Relaxed crystal structures

NaLiCuSb (F-43m), relaxed in HSE06:
{"group": "F-43m", "cell": {"a": 6.6}, "sites": [["Li", "4a", 0, 0, 0], ["Na", "4c", 0.25, 0.25, 0.25], ["Cu", "4b", 0.5, 0.5, 0.5], ["Sb", "4d", 0.75, 0.75, 0.75]]}

Na2CuSb (F-43m), relaxed in HSE06:
{"group": "F-43m", "cell": {"a": 6.901}, "sites": [["Na", "4a", 0, 0, 0], ["Na", "4c", 0.25, 0.25, 0.25], ["Cu", "4b", 0.5, 0.5, 0.5], ["Sb", "4d", 0.75, 0.75, 0.75]]}

LiMgPdSb (F-43m), relaxed in HSE06:
{"group": "F-43m", "cell": {"a": 6.492}, "sites": [["Li", "4a", 0, 0, 0], ["Mg", "4c", 0.25, 0.25, 0.25], ["Pd", "4b", 0.5, 0.5, 0.5], ["Sb", "4d", 0.75, 0.75, 0.75]]}

Li2AuSb (F-43m), relaxed in HSE06:
{"group": "F-43m", "cell": {"a": 6.543}, "sites": [["Li", "4a", 0, 0, 0], ["Li", "4c", 0.25, 0.25, 0.25], ["Au", "4b", 0.5, 0.5, 0.5], ["Sb", "4d", 0.75, 0.75, 0.75]]}

Na2LiSb (F-43m), relaxed in HSE06:
{"group": "F-43m", "cell": {"a": 7.161}, "sites": [["Li", "4a", 0, 0, 0], ["Na", "4c", 0.25, 0.25, 0.25], ["Na", "4b", 0.5, 0.5, 0.5], ["Sb", "4d", 0.75, 0.75, 0.75]]}

NaLiGaSb (F-43m), relaxed in HSE06:
{"group": "F-43m", "cell": {"a": 7.064}, "sites": [["Li", "4a", 0, 0, 0], ["Ga", "4c", 0.25, 0.25, 0.25], ["Na", "4b", 0.5, 0.5, 0.5], ["Sb", "4d", 0.75, 0.75, 0.75]]}

NaLiAgSb (F-43m), relaxed in HSE06:
{"group": "F-43m", "cell": {"a": 6.859}, "sites": [["Li", "4a", 0, 0, 0], ["Na", "4c", 0.25, 0.25, 0.25], ["Ag", "4b", 0.5, 0.5, 0.5], ["Sb", "4d", 0.75, 0.75, 0.75]]}

NaLiAlSb (F-43m), relaxed in HSE06:
{"group": "F-43m", "cell": {"a": 7.062}, "sites": [["Li", "4a", 0, 0, 0], ["Al", "4c", 0.25, 0.25, 0.25], ["Na", "4b", 0.5, 0.5, 0.5], ["Sb", "4d", 0.75, 0.75, 0.75]]}
